Relaxed structures from a DFT study of these cases:
- butanethiol adsorbed on dried amorphous SiO2, with strained, exposed Si and 1.4 free OH per nm²
- the reaction BuSH → SBu* + H* (by S-H scission, opening one of the surface's Si-O bonds; BuSH = butanethiol) on dried amorphous SiO2, with strained, exposed Si and 1.4 free OH per nm²

They can include metastable forms and reference structures, such as a clean host or a free molecule. Learned potentials proposed many of the starting structures, and made any amorphous part.

A slab (C4H18O58SSi29), relaxed in r2SCAN+rVV10 with the first 34 atoms held:
110
Lattice="12.0481 0 0 -0.1842 12.0409 0 0 0 30" pbc="T T F"
H 6.495 8.504 6
H 1.397 2.37 6.221
H 5.891 4.253 6.189
H 11.44 11.547 6.236
O 0.269 11.59 6.618
O 0.771 2.226 6.933
O 8.161 3.645 7.092
H 10.634 4.226 7.212
Si 6.606 3.958 7.436
Si 6.571 8.685 7.449
Si 0.771 0.764 7.654
O 7.192 10.182 7.744
H 2.94 4.14 7.884
Si 9.444 3.98 8.027
O 5.941 2.668 8.148
O 7.549 7.546 8.092
O 5.076 8.57 8.086
O 2.237 0.405 8.21
O 6.488 5.182 8.481
O 9.145 0.083 8.704
O 11.695 0.874 8.784
O 9.067 5.368 8.81
O 3.884 10.753 8.875
O 9.703 2.679 8.951
Si 7.654 6.183 8.968
Si 7.948 10.878 9
Si 3.326 0.06 9.346
Si 10.2 1.178 9.301
Si 4.285 9.267 9.312
O 8.806 9.659 9.647
O 2.968 8.441 9.835
O 6.863 11.426 10.101
O 5.329 9.28 10.562
O 2.308 11.819 10.685
Si 2.995 4.279 9.364
O 3.064 5.873 9.536
Si 5.356 2.495 9.63
O 4.484 1.141 9.658
O 4.359 3.694 10.016
O 1.772 3.606 10.218
O 7.379 6.416 10.545
O 6.672 2.602 10.556
Si 2.871 7.039 10.608
O 10.409 1.05 10.879
Si 9.163 9.514 11.246
O 1.422 6.797 11.3
O 10.64 10.067 11.569
O 9.187 3.203 11.695
O 4.112 7.117 11.662
Si 7.114 11.612 11.69
Si 7.708 2.536 11.771
Si 1.369 3.284 11.768
O 9.027 7.992 11.771
O 11.817 3.096 11.867
O 8.072 0.964 11.973
Si 10.47 2.216 12.001
Si 7.737 7.031 11.995
Si 5.052 8.424 11.954
O 8.069 10.379 12.081
Si 2.04 0.267 12.167
O 2.099 1.907 12.264
O 6.469 7.909 12.519
O 0.332 11.857 12.471
O 1.771 4.594 12.686
O 5.846 11.788 12.69
Si 1.207 6.134 12.767
Si 11.348 10.673 12.904
O 4.29 9.36 13.02
O 6.977 3.118 13.064
O 8.057 5.92 13.122
O 11.736 6.094 13.344
O 2.835 11.623 13.271
O 10.392 1.47 13.412
O 0.262 9.482 13.475
O 1.955 7.235 13.734
Si 3.616 10.417 14.038
O 10.193 11.148 13.952
Si 6.297 0.028 14.313
Si 9.413 0.491 14.375
Si 1.203 8.542 14.394
O 7.721 11.689 14.508
Si 7.352 2.746 14.601
Si 8.199 5.726 14.739
H 0.231 0.963 14.836
O 6.159 1.584 14.878
Si 11.37 6.331 14.931
O 2.455 9.538 14.876
O 4.858 11.133 14.898
O 8.687 1.94 14.956
O 9.77 6.104 15.092
O 7.632 4.252 15.216
H 2.567 1.838 15.266
H 7.4 7.69 15.438
O 0.069 7.772 15.354
O 7.251 6.751 15.561
C 0.25 0.562 15.849
H 0.421 11.571 15.819
O -0.009 5.182 15.878
H 0.853 5.398 16.238
H 2.95 0.459 16.276
C 2.537 1.473 16.297
S 10.556 0.445 16.409
H 10.385 1.753 16.674
C 1.088 1.421 16.778
H 0.675 2.435 16.801
H 4.432 2.373 16.82
C 3.404 2.356 17.183
H 3.034 3.384 17.195
H 1.048 1.03 17.799
H 3.412 1.994 18.213

A slab (C4H18O58SSi29), relaxed in r2SCAN+rVV10 with the first 34 atoms held:
110
Lattice="12.0481 0 0 -0.1842 12.0409 0 0 0 30" pbc="T T F"
H 6.495 8.504 6
H 1.397 2.37 6.221
H 5.891 4.253 6.189
H 11.44 11.547 6.236
O 0.269 11.59 6.618
O 0.771 2.226 6.933
O 8.161 3.645 7.092
H 10.634 4.226 7.212
Si 6.606 3.958 7.436
Si 6.571 8.685 7.449
Si 0.771 0.764 7.654
O 7.192 10.182 7.744
H 2.94 4.14 7.884
Si 9.444 3.98 8.027
O 5.941 2.668 8.148
O 7.549 7.546 8.092
O 5.076 8.57 8.086
O 2.237 0.405 8.21
O 6.488 5.182 8.481
O 9.145 0.083 8.704
O 11.695 0.874 8.784
O 9.067 5.368 8.81
O 3.884 10.753 8.875
O 9.703 2.679 8.951
Si 7.654 6.183 8.968
Si 7.948 10.878 9
Si 3.326 0.06 9.346
Si 10.2 1.178 9.301
Si 4.285 9.267 9.312
O 8.806 9.659 9.647
O 2.968 8.441 9.835
O 6.863 11.426 10.101
O 5.329 9.28 10.562
O 2.308 11.819 10.685
Si 2.993 4.28 9.366
O 3.056 5.874 9.541
Si 5.357 2.497 9.631
O 4.484 1.142 9.658
O 4.358 3.695 10.015
O 1.769 3.611 10.224
O 7.381 6.419 10.545
O 6.673 2.609 10.556
Si 2.869 7.041 10.614
O 10.41 1.048 10.879
Si 9.168 9.518 11.245
O 1.424 6.8 11.318
O 10.645 10.075 11.564
O 9.193 3.2 11.702
O 4.115 7.117 11.662
Si 7.115 11.613 11.689
Si 7.711 2.538 11.771
Si 1.374 3.283 11.776
O 9.032 7.996 11.771
O 11.823 3.087 11.881
O 8.07 0.966 11.971
Si 10.474 2.207 12.008
Si 7.741 7.035 11.993
Si 5.054 8.424 11.953
O 8.073 10.381 12.079
Si 2.045 0.27 12.168
O 2.115 1.909 12.262
O 6.473 7.912 12.519
O 0.336 11.87 12.478
O 1.771 4.594 12.698
O 5.847 11.786 12.686
Si 1.211 6.135 12.785
Si 11.356 10.679 12.899
O 4.291 9.357 13.021
O 6.981 3.122 13.064
O 8.058 5.921 13.118
O 2.844 11.621 13.265
O 10.395 1.453 13.413
O 11.741 6.091 13.37
O 0.281 9.486 13.447
O 1.956 7.236 13.755
Si 3.622 10.418 14.038
O 10.199 11.133 13.953
Si 6.302 0.024 14.309
Si 9.417 0.471 14.374
Si 1.208 8.558 14.391
O 7.723 11.678 14.5
Si 7.358 2.742 14.599
Si 8.193 5.729 14.735
H 0.477 1.612 14.784
O 6.168 1.579 14.872
O 8.693 1.932 14.945
Si 11.358 6.37 14.945
O 2.46 9.546 14.878
O 4.868 11.125 14.895
H 3.188 1.483 15.025
O 9.759 6.127 15.094
O 7.65 4.248 15.216
H 7.329 7.683 15.389
O 0.054 7.815 15.35
O 7.228 6.743 15.551
H 0.916 3.019 15.721
C 0.597 1.976 15.808
O -0.026 5.259 15.942
H 10.612 2.727 16.017
C 3.07 1.59 16.104
H 3.264 2.636 16.35
H 0.808 5.521 16.338
H 11.202 11.643 16.32
H 1.537 0.106 16.39
S 10.358 0.45 16.5
C 1.671 1.184 16.549
C 11.298 2.033 16.501
H 3.84 0.984 16.581
H 1.567 1.35 17.628
H 11.4 2.312 17.551

A slab (C4H18O58SSi29), relaxed in r2SCAN+rVV10 with the first 34 atoms held:
110
Lattice="12.0481 0 0 -0.1842 12.0409 0 0 0 30" pbc="T T F"
H 6.495 8.504 6
H 1.397 2.37 6.221
H 5.891 4.253 6.189
H 11.44 11.547 6.236
O 0.269 11.59 6.618
O 0.771 2.226 6.933
O 8.161 3.645 7.092
H 10.634 4.226 7.212
Si 6.606 3.958 7.436
Si 6.571 8.685 7.449
Si 0.771 0.764 7.654
O 7.192 10.182 7.744
H 2.94 4.14 7.884
Si 9.444 3.98 8.027
O 5.941 2.668 8.148
O 7.549 7.546 8.092
O 5.076 8.57 8.086
O 2.237 0.405 8.21
O 6.488 5.182 8.481
O 9.145 0.083 8.704
O 11.695 0.874 8.784
O 9.067 5.368 8.81
O 3.884 10.753 8.875
O 9.703 2.679 8.951
Si 7.654 6.183 8.968
Si 7.948 10.878 9
Si 3.326 0.06 9.346
Si 10.2 1.178 9.301
Si 4.285 9.267 9.312
O 8.806 9.659 9.647
O 2.968 8.441 9.835
O 6.863 11.426 10.101
O 5.329 9.28 10.562
O 2.308 11.819 10.685
Si 2.975 4.294 9.356
O 3.056 5.885 9.532
Si 5.34 2.508 9.635
O 4.483 1.143 9.654
O 4.332 3.699 10.005
O 1.743 3.63 10.203
O 6.592 2.652 10.646
O 7.393 6.405 10.552
Si 2.86 7.044 10.612
O 10.464 1.076 10.869
O 1.408 6.809 11.294
Si 9.118 9.527 11.275
O 9.171 3.246 11.546
O 4.099 7.124 11.669
O 10.537 10.164 11.716
Si 7.076 11.624 11.681
Si 7.732 2.523 11.759
Si 1.371 3.323 11.764
O 9.018 7.997 11.783
O 8.112 0.944 11.855
Si 10.454 2.294 11.923
O 11.814 3.149 11.89
Si 7.743 7.008 12.013
Si 5.053 8.421 11.956
O 7.967 10.344 12.084
Si 2.033 0.291 12.16
O 2.097 1.934 12.238
O 6.46 7.876 12.524
O 0.313 11.923 12.5
O 5.8 11.916 12.649
O 1.791 4.629 12.671
Si 1.21 6.169 12.778
O 4.316 9.39 13.013
Si 11.343 10.756 13.005
O 8.071 5.896 13.144
O 7.212 2.979 13.192
O 10.215 1.581 13.333
O 2.826 11.64 13.258
O 11.75 6.103 13.366
O 0.248 9.562 13.54
O 1.949 7.305 13.706
Si 3.613 10.435 14.027
O 10.257 11.311 14.134
Si 9.344 0.513 14.244
H 4.562 3.993 14.213
Si 6.273 0.073 14.282
O 7.704 11.701 14.327
Si 1.2 8.582 14.425
H 0.608 1.74 14.471
H 3.208 1.898 14.826
Si 7.542 2.652 14.751
Si 8.267 5.694 14.765
O 2.473 9.566 14.876
O 4.857 11.173 14.869
O 6.267 1.569 14.985
Si 11.414 6.355 14.968
H 4.273 5.496 15.093
O 9.797 6.176 15.101
O 8.821 1.743 15.241
H 2.22 4.141 15.169
C 4.346 4.412 15.201
O 7.87 4.169 15.274
O 0.072 7.813 15.363
H 7.313 7.569 15.521
O 7.23 6.617 15.596
S 0.265 2.031 15.736
C 3.095 2.303 15.838
C 3.067 3.823 15.777
H 0.014 4.344 15.817
H 5.201 4.212 15.852
O 0.12 5.306 15.924
H 3.98 1.969 16.392
H 1.99 0.578 16.541
C 1.886 1.663 16.505
H 2.887 4.229 16.779
H 1.773 2.018 17.532

A slab (C4H18O58SSi29), relaxed in r2SCAN+rVV10 with the first 34 atoms held:
110
Lattice="12.0481 0 0 -0.1842 12.0409 0 0 0 30" pbc="T T F"
H 6.495 8.504 6
H 1.397 2.37 6.221
H 5.891 4.253 6.189
H 11.44 11.547 6.236
O 0.269 11.59 6.618
O 0.771 2.226 6.933
O 8.161 3.645 7.092
H 10.634 4.226 7.212
Si 6.606 3.958 7.436
Si 6.571 8.685 7.449
Si 0.771 0.764 7.654
O 7.192 10.182 7.744
H 2.94 4.14 7.884
Si 9.444 3.98 8.027
O 5.941 2.668 8.148
O 7.549 7.546 8.092
O 5.076 8.57 8.086
O 2.237 0.405 8.21
O 6.488 5.182 8.481
O 9.145 0.083 8.704
O 11.695 0.874 8.784
O 9.067 5.368 8.81
O 3.884 10.753 8.875
O 9.703 2.679 8.951
Si 7.654 6.183 8.968
Si 7.948 10.878 9
Si 3.326 0.06 9.346
Si 10.2 1.178 9.301
Si 4.285 9.267 9.312
O 8.806 9.659 9.647
O 2.968 8.441 9.835
O 6.863 11.426 10.101
O 5.329 9.28 10.562
O 2.308 11.819 10.685
Si 2.991 4.279 9.363
O 3.069 5.873 9.532
Si 5.355 2.496 9.631
O 4.486 1.14 9.657
O 4.353 3.691 10.016
O 1.763 3.611 10.214
O 7.379 6.418 10.544
O 6.664 2.614 10.566
Si 2.872 7.037 10.605
O 10.414 1.046 10.88
Si 9.161 9.518 11.247
O 1.421 6.792 11.289
O 10.637 10.077 11.575
O 9.193 3.201 11.688
O 4.113 7.116 11.659
Si 7.11 11.614 11.689
Si 7.713 2.536 11.77
Si 1.369 3.285 11.766
O 9.028 7.995 11.772
O 11.819 3.084 11.886
O 8.075 0.964 11.962
Si 10.469 2.207 12.007
Si 7.738 7.032 11.993
Si 5.051 8.422 11.953
O 8.063 10.379 12.081
Si 2.041 0.273 12.165
O 2.11 1.912 12.257
O 6.47 7.91 12.519
O 0.331 11.875 12.481
O 1.763 4.599 12.68
O 5.836 11.803 12.679
Si 1.203 6.142 12.762
Si 11.352 10.684 12.905
O 4.295 9.358 13.022
O 7.007 3.109 13.08
O 8.054 5.917 13.117
O 11.725 6.108 13.322
O 2.837 11.617 13.26
O 10.371 1.473 13.425
O 0.266 9.499 13.481
O 1.949 7.25 13.716
Si 3.614 10.413 14.037
O 10.2 11.156 13.961
Si 6.285 0.037 14.303
Si 9.402 0.481 14.385
Si 1.202 8.544 14.396
O 7.708 11.692 14.481
Si 7.373 2.74 14.62
Si 8.196 5.732 14.735
H 2.43 3.249 14.839
O 6.169 1.587 14.885
Si 11.37 6.346 14.914
O 2.455 9.541 14.877
O 4.851 11.141 14.892
O 8.701 1.928 15.01
H 0.238 1.848 15.096
O 9.764 6.118 15.085
O 7.657 4.25 15.224
O 0.055 7.779 15.341
H 2.478 0.792 15.381
H 7.338 7.687 15.395
O 7.235 6.746 15.553
H 0.096 11.467 15.712
H 3.824 2.822 15.826
C 2.735 2.883 15.82
H 11.774 4.353 15.807
O 0.078 5.245 15.846
C 0.596 1.548 16.087
C 2.123 1.521 16.114
C 0.022 0.19 16.447
S 10.247 0.127 16.536
H 2.427 3.626 16.559
H 0.237 2.292 16.81
H 2.46 1.163 17.094
H 10.047 1.349 17.06
H 0.191 11.889 17.422

A slab (C4H18O58SSi29), relaxed in r2SCAN+rVV10 with the first 34 atoms held:
110
Lattice="12.0481 0 0 -0.1842 12.0409 0 0 0 30" pbc="T T F"
H 6.495 8.504 6
H 1.397 2.37 6.221
H 5.891 4.253 6.189
H 11.44 11.547 6.236
O 0.269 11.59 6.618
O 0.771 2.226 6.933
O 8.161 3.645 7.092
H 10.634 4.226 7.212
Si 6.606 3.958 7.436
Si 6.571 8.685 7.449
Si 0.771 0.764 7.654
O 7.192 10.182 7.744
H 2.94 4.14 7.884
Si 9.444 3.98 8.027
O 5.941 2.668 8.148
O 7.549 7.546 8.092
O 5.076 8.57 8.086
O 2.237 0.405 8.21
O 6.488 5.182 8.481
O 9.145 0.083 8.704
O 11.695 0.874 8.784
O 9.067 5.368 8.81
O 3.884 10.753 8.875
O 9.703 2.679 8.951
Si 7.654 6.183 8.968
Si 7.948 10.878 9
Si 3.326 0.06 9.346
Si 10.2 1.178 9.301
Si 4.285 9.267 9.312
O 8.806 9.659 9.647
O 2.968 8.441 9.835
O 6.863 11.426 10.101
O 5.329 9.28 10.562
O 2.308 11.819 10.685
Si 2.972 4.292 9.354
O 3.055 5.883 9.535
Si 5.338 2.508 9.636
O 4.484 1.142 9.652
O 4.326 3.697 10.003
O 1.733 3.632 10.193
O 7.401 6.398 10.555
Si 2.854 7.046 10.607
O 6.584 2.658 10.654
O 10.472 1.077 10.869
O 1.386 6.829 11.266
Si 9.104 9.525 11.28
O 9.169 3.249 11.532
O 4.08 7.128 11.678
O 10.519 10.167 11.735
Si 7.072 11.627 11.681
O 8.121 0.94 11.83
Si 7.735 2.517 11.754
Si 1.36 3.324 11.752
O 9.011 7.994 11.788
Si 10.449 2.299 11.918
O 11.804 3.161 11.886
Si 7.742 6.998 12.022
Si 5.052 8.418 11.955
O 7.947 10.337 12.085
Si 2.028 0.297 12.159
O 2.087 1.938 12.224
O 6.447 7.85 12.519
O 0.313 11.912 12.495
O 1.76 4.648 12.647
O 5.797 11.939 12.646
Si 1.179 6.183 12.741
O 4.322 9.394 13.01
Si 11.337 10.76 13.013
O 7.243 2.948 13.202
O 8.079 5.885 13.152
O 10.2 1.6 13.335
O 11.723 6.141 13.341
O 2.826 11.643 13.252
O 0.227 9.555 13.56
O 1.939 7.3 13.683
Si 3.618 10.442 14.02
Si 9.341 0.522 14.241
O 10.27 11.335 14.153
Si 6.267 0.089 14.281
O 7.702 11.727 14.306
Si 1.205 8.583 14.418
H 3.631 5.862 14.48
Si 7.556 2.644 14.765
H 2.09 3.573 14.844
Si 8.269 5.703 14.778
H 3.369 2.371 14.866
S 4.64 5.061 14.858
Si 11.409 6.36 14.948
O 2.479 9.559 14.863
O 4.853 11.187 14.864
O 6.267 1.579 15.009
O 9.812 6.137 15.129
H 1.539 0.553 15.323
O 8.837 1.736 15.271
H 0.328 1.829 15.256
O 7.872 4.163 15.286
O 0.105 7.783 15.373
C 2.796 3.057 15.498
H 6.407 6.489 15.629
O 7.347 6.731 15.605
O 0.137 5.246 15.846
C 1.022 1.307 15.923
H 11.736 4.408 15.98
C 3.735 4.083 16.109
C 2.018 2.276 16.552
H 0.434 0.783 16.678
H 4.515 3.599 16.701
H 3.199 4.772 16.764
H 2.713 1.725 17.195
H 1.491 2.98 17.205

A slab (C4H18O58SSi29), relaxed in r2SCAN+rVV10 with the first 34 atoms held:
110
Lattice="12.0481 0 0 -0.1842 12.0409 0 0 0 30" pbc="T T F"
H 6.495 8.504 6
H 1.397 2.37 6.221
H 5.891 4.253 6.189
H 11.44 11.547 6.236
O 0.269 11.59 6.618
O 0.771 2.226 6.933
O 8.161 3.645 7.092
H 10.634 4.226 7.212
Si 6.606 3.958 7.436
Si 6.571 8.685 7.449
Si 0.771 0.764 7.654
O 7.192 10.182 7.744
H 2.94 4.14 7.884
Si 9.444 3.98 8.027
O 5.941 2.668 8.148
O 7.549 7.546 8.092
O 5.076 8.57 8.086
O 2.237 0.405 8.21
O 6.488 5.182 8.481
O 9.145 0.083 8.704
O 11.695 0.874 8.784
O 9.067 5.368 8.81
O 3.884 10.753 8.875
O 9.703 2.679 8.951
Si 7.654 6.183 8.968
Si 7.948 10.878 9
Si 3.326 0.06 9.346
Si 10.2 1.178 9.301
Si 4.285 9.267 9.312
O 8.806 9.659 9.647
O 2.968 8.441 9.835
O 6.863 11.426 10.101
O 5.329 9.28 10.562
O 2.308 11.819 10.685
Si 2.984 4.295 9.353
O 3.082 5.887 9.518
Si 5.342 2.503 9.634
O 4.485 1.14 9.651
O 4.334 3.694 10.008
O 1.744 3.648 10.199
O 6.596 2.637 10.643
O 7.4 6.399 10.555
Si 2.867 7.04 10.599
O 10.467 1.08 10.87
O 1.405 6.794 11.258
Si 9.106 9.523 11.278
O 9.168 3.246 11.542
O 4.091 7.123 11.671
O 10.52 10.171 11.725
Si 7.07 11.621 11.683
Si 7.734 2.515 11.757
Si 1.37 3.323 11.755
O 9.015 7.993 11.786
O 8.119 0.936 11.863
Si 10.457 2.302 11.921
O 11.811 3.166 11.878
Si 7.743 7.001 12.022
Si 5.054 8.418 11.955
O 7.95 10.335 12.085
Si 2.028 0.292 12.16
O 2.09 1.933 12.216
O 6.451 7.858 12.519
O 0.314 11.907 12.502
O 5.79 11.925 12.642
O 1.788 4.629 12.671
Si 1.202 6.167 12.742
O 4.315 9.379 13.019
Si 11.327 10.76 13.011
O 7.207 2.971 13.186
O 8.07 5.886 13.153
O 2.83 11.637 13.244
O 10.221 1.604 13.339
O 11.741 6.117 13.328
O 0.199 9.547 13.568
O 1.94 7.31 13.668
Si 3.608 10.436 14.021
O 10.25 11.338 14.139
Si 9.325 0.531 14.222
Si 6.257 0.077 14.277
O 7.691 11.723 14.315
Si 1.191 8.579 14.415
Si 7.519 2.654 14.75
Si 8.268 5.702 14.779
Si 11.424 6.324 14.935
O 2.456 9.566 14.853
O 4.848 11.175 14.863
O 6.243 1.577 14.986
H 1.819 2.242 14.957
H 3.733 6.906 15.034
H 3.469 1.658 15.14
H 2.9 4.527 15.11
O 9.836 6.06 15.11
O 8.811 1.758 15.236
O 7.8 4.177 15.281
O 0.102 7.757 15.365
O 7.433 6.782 15.613
C 2.567 1.93 15.691
H 4.493 4.024 15.656
H 6.469 6.685 15.743
O 0.176 5.224 15.831
H 11.804 4.366 15.929
C 3.482 4.268 16.001
H 2.196 1.034 16.193
S 4.334 6.941 16.237
C 2.855 3.052 16.678
C 3.518 5.465 16.932
H 1.928 3.359 17.175
H 2.504 5.746 17.222
H 3.523 2.693 17.468
H 4.081 5.244 17.842

A slab (H8O58Si29), relaxed in r2SCAN+rVV10 with the first 34 atoms held:
95
Lattice="12.0481 0 0 -0.1842 12.0409 0 0 0 30" pbc="T T F"
H 6.495 8.504 6
H 1.397 2.37 6.221
H 5.891 4.253 6.189
H 11.44 11.547 6.236
O 0.269 11.59 6.618
O 0.771 2.226 6.933
O 8.161 3.645 7.092
H 10.634 4.226 7.212
Si 6.606 3.958 7.436
Si 6.571 8.685 7.449
Si 0.771 0.764 7.654
O 7.192 10.182 7.744
H 2.94 4.14 7.884
Si 9.444 3.98 8.027
O 5.941 2.668 8.148
O 7.549 7.546 8.092
O 5.076 8.57 8.086
O 2.237 0.405 8.21
O 6.488 5.182 8.481
O 9.145 0.083 8.704
O 11.695 0.874 8.784
O 9.067 5.368 8.81
O 3.884 10.753 8.875
O 9.703 2.679 8.951
Si 7.654 6.183 8.968
Si 7.948 10.878 9
Si 3.326 0.06 9.346
Si 10.2 1.178 9.301
Si 4.285 9.267 9.312
O 8.806 9.659 9.647
O 2.968 8.441 9.835
O 6.863 11.426 10.101
O 5.329 9.28 10.562
O 2.308 11.819 10.685
Si 2.98 4.295 9.355
O 3.069 5.887 9.523
Si 5.341 2.505 9.635
O 4.484 1.142 9.652
O 4.336 3.699 10.005
O 1.747 3.641 10.206
O 6.594 2.641 10.646
O 7.391 6.405 10.551
Si 2.863 7.041 10.606
O 10.464 1.076 10.87
O 1.408 6.796 11.28
Si 9.111 9.527 11.276
O 9.171 3.245 11.541
O 4.099 7.123 11.667
O 10.527 10.166 11.725
Si 7.07 11.623 11.682
Si 7.736 2.517 11.758
Si 1.373 3.323 11.765
O 9.015 7.997 11.784
O 8.117 0.938 11.862
Si 10.459 2.298 11.921
O 11.813 3.159 11.878
Si 7.739 7.008 12.011
Si 5.051 8.42 11.956
O 7.956 10.339 12.085
Si 2.03 0.293 12.162
O 2.095 1.933 12.229
O 6.457 7.873 12.526
O 0.313 11.913 12.497
O 5.792 11.925 12.643
O 1.786 4.627 12.679
Si 1.209 6.166 12.767
O 4.316 9.388 13.012
Si 11.338 10.76 13.008
O 8.069 5.895 13.14
O 7.219 2.974 13.192
O 10.217 1.597 13.336
O 2.825 11.637 13.254
O 11.744 6.111 13.353
O 0.223 9.557 13.562
O 1.943 7.308 13.688
Si 3.608 10.435 14.024
O 10.253 11.329 14.137
Si 9.328 0.521 14.222
Si 6.258 0.08 14.277
O 7.693 11.712 14.318
Si 1.2 8.578 14.42
Si 7.533 2.649 14.753
Si 8.252 5.69 14.76
O 2.47 9.56 14.868
O 4.855 11.169 14.864
O 6.254 1.576 14.986
Si 11.404 6.351 14.951
O 9.793 6.148 15.103
O 8.818 1.744 15.241
O 7.849 4.169 15.278
H 7.251 7.571 15.447
O 0.086 7.784 15.365
O 7.225 6.623 15.589
O 0.099 5.257 15.887
H 11.717 4.408 16.01

A slab (C4H18O58SSi29), relaxed in r2SCAN+rVV10 with the first 34 atoms held:
110
Lattice="12.0481 0 0 -0.1842 12.0409 0 0 0 30" pbc="T T F"
H 6.495 8.504 6
H 1.397 2.37 6.221
H 5.891 4.253 6.189
H 11.44 11.547 6.236
O 0.269 11.59 6.618
O 0.771 2.226 6.933
O 8.161 3.645 7.092
H 10.634 4.226 7.212
Si 6.606 3.958 7.436
Si 6.571 8.685 7.449
Si 0.771 0.764 7.654
O 7.192 10.182 7.744
H 2.94 4.14 7.884
Si 9.444 3.98 8.027
O 5.941 2.668 8.148
O 7.549 7.546 8.092
O 5.076 8.57 8.086
O 2.237 0.405 8.21
O 6.488 5.182 8.481
O 9.145 0.083 8.704
O 11.695 0.874 8.784
O 9.067 5.368 8.81
O 3.884 10.753 8.875
O 9.703 2.679 8.951
Si 7.654 6.183 8.968
Si 7.948 10.878 9.001
Si 3.326 0.06 9.347
Si 10.2 1.178 9.301
Si 4.285 9.267 9.312
O 8.806 9.659 9.647
O 2.968 8.441 9.835
O 6.863 11.426 10.101
O 5.329 9.28 10.562
O 2.308 11.819 10.685
Si 2.933 4.267 9.38
Si 5.34 2.513 9.625
O 3.026 5.86 9.57
O 4.498 1.135 9.663
O 4.298 3.67 10.02
O 1.696 3.591 10.239
O 6.674 2.724 10.512
O 7.396 6.451 10.538
Si 2.882 7.044 10.637
O 10.36 1 10.886
Si 9.248 9.561 11.224
O 1.476 6.773 11.396
O 10.799 9.963 11.41
O 4.142 7.137 11.67
Si 7.155 11.66 11.683
Si 7.679 2.648 11.752
Si 1.33 3.214 11.797
O 9.217 3.188 11.78
O 9.051 8.057 11.772
O 7.962 1.076 11.959
O 11.802 2.907 12.023
Si 7.76 7.101 11.969
Si 5.071 8.449 11.961
Si 10.406 2.084 12.084
O 8.255 10.541 12.072
Si 2.082 0.247 12.174
O 2.136 1.875 12.256
O 6.509 7.987 12.5
O 0.396 11.768 12.469
O 1.747 4.504 12.719
Si 11.693 10.346 12.706
O 5.876 11.764 12.69
Si 1.262 6.059 12.838
O 6.92 3.339 12.98
O 0.803 9.223 12.961
O 4.345 9.385 13.046
O 8.068 5.995 13.093
O 2.892 11.638 13.27
O 11.776 6.077 13.38
O 10.202 1.226 13.46
O 2.089 7.035 13.874
O 10.66 10.362 13.943
Si 3.662 10.444 14.052
Si 6.226 0.177 14.281
Si 1.39 8.471 14.282
Si 7.177 3.039 14.546
H 3.153 2.1 14.606
O 7.652 11.933 14.579
Si 9.164 0.885 14.689
Si 8.149 5.939 14.717
H 0.62 1.169 14.816
O 6.079 1.77 14.752
H 10.835 10.819 14.783
Si 11.346 6.49 14.914
O 2.533 9.522 14.874
O 4.856 11.242 14.911
O 8.577 2.371 14.982
O 9.736 6.272 15.056
O 7.387 4.54 15.183
O 0.075 7.959 15.167
O 7.268 7.067 15.472
H 7.626 7.956 15.503
C 3.107 2.257 15.685
H 1.27 3.386 15.651
C 0.745 1.325 15.893
H 3.75 3.108 15.919
O 11.944 5.463 16.026
H 10.977 2.487 16.143
H 3.537 1.377 16.167
C 1.681 2.504 16.15
H 1.179 0.404 16.302
S 10.244 0.185 16.358
H 0.774 5.655 16.362
C 11.44 1.578 16.531
H 1.678 2.728 17.224
H 11.542 1.708 17.61

A slab (C4H18O58SSi29), relaxed in r2SCAN+rVV10 with the first 34 atoms held:
110
Lattice="12.0481 0 0 -0.1842 12.0409 0 0 0 30" pbc="T T F"
H 6.495 8.504 6
H 1.397 2.37 6.221
H 5.891 4.253 6.189
H 11.44 11.547 6.235
O 0.269 11.591 6.618
O 0.771 2.226 6.933
O 8.161 3.645 7.092
H 10.633 4.226 7.212
Si 6.606 3.958 7.436
Si 6.571 8.685 7.449
Si 0.771 0.764 7.654
O 7.192 10.182 7.744
H 2.94 4.14 7.884
Si 9.444 3.98 8.027
O 5.941 2.668 8.148
O 7.549 7.546 8.092
O 5.076 8.57 8.086
O 2.237 0.405 8.21
O 6.488 5.182 8.481
O 9.145 0.083 8.704
O 11.695 0.874 8.784
O 9.067 5.368 8.81
O 3.884 10.753 8.875
O 9.703 2.679 8.951
Si 7.654 6.183 8.968
Si 7.948 10.878 9.001
Si 3.326 0.06 9.346
Si 10.2 1.178 9.301
Si 4.285 9.267 9.312
O 8.806 9.659 9.647
O 2.968 8.441 9.835
O 6.863 11.426 10.101
O 5.329 9.28 10.562
O 2.308 11.819 10.685
Si 2.995 4.28 9.366
O 3.058 5.874 9.545
Si 5.359 2.495 9.632
O 4.484 1.141 9.658
O 4.361 3.695 10.016
O 1.771 3.612 10.224
O 7.373 6.421 10.543
O 6.675 2.603 10.558
Si 2.868 7.042 10.616
O 10.412 1.047 10.879
Si 9.165 9.514 11.245
O 1.423 6.801 11.319
O 10.644 10.067 11.56
O 9.196 3.194 11.71
O 4.111 7.122 11.667
Si 7.115 11.611 11.69
Si 7.713 2.534 11.774
Si 1.371 3.285 11.774
O 9.028 7.992 11.77
O 11.821 3.09 11.878
O 8.076 0.961 11.974
Si 10.478 2.202 12.013
Si 7.735 7.034 11.991
Si 5.051 8.428 11.956
O 8.07 10.377 12.079
Si 2.041 0.269 12.165
O 2.107 1.908 12.26
O 6.47 7.915 12.521
O 0.333 11.863 12.467
O 1.767 4.595 12.698
O 5.845 11.792 12.686
Si 1.207 6.137 12.787
Si 11.356 10.672 12.893
O 4.292 9.364 13.023
O 6.984 3.115 13.069
O 8.045 5.915 13.111
O 2.838 11.624 13.266
O 10.414 1.444 13.419
O 11.738 6.093 13.375
O 0.283 9.482 13.444
O 1.956 7.234 13.757
O 10.198 11.127 13.946
Si 3.618 10.423 14.04
Si 6.302 0.028 14.31
Si 9.418 0.463 14.369
Si 1.208 8.557 14.393
O 7.722 11.676 14.495
H 3.271 1.803 14.628
Si 7.374 2.741 14.603
Si 8.179 5.736 14.73
H 0.677 1.009 14.917
O 6.186 1.579 14.883
O 8.713 1.934 14.941
Si 11.339 6.379 14.947
O 2.46 9.546 14.878
O 4.861 11.138 14.897
O 9.734 6.169 15.082
H 1.376 3.324 15.238
O 7.658 4.248 15.217
H 7.265 7.675 15.354
O 0.053 7.816 15.352
O 7.192 6.736 15.537
C 3.18 2.214 15.633
H 3.828 3.09 15.685
C 0.792 1.385 15.938
H 10.995 2.55 15.9
C 1.74 2.583 15.953
O 11.945 5.252 15.956
H 3.571 1.472 16.333
H 0.785 5.407 16.283
H 10.976 11.42 16.415
S 10.277 0.389 16.526
H 1.217 0.574 16.541
C 11.482 1.777 16.494
H 1.692 3.055 16.943
H 11.556 2.127 17.524
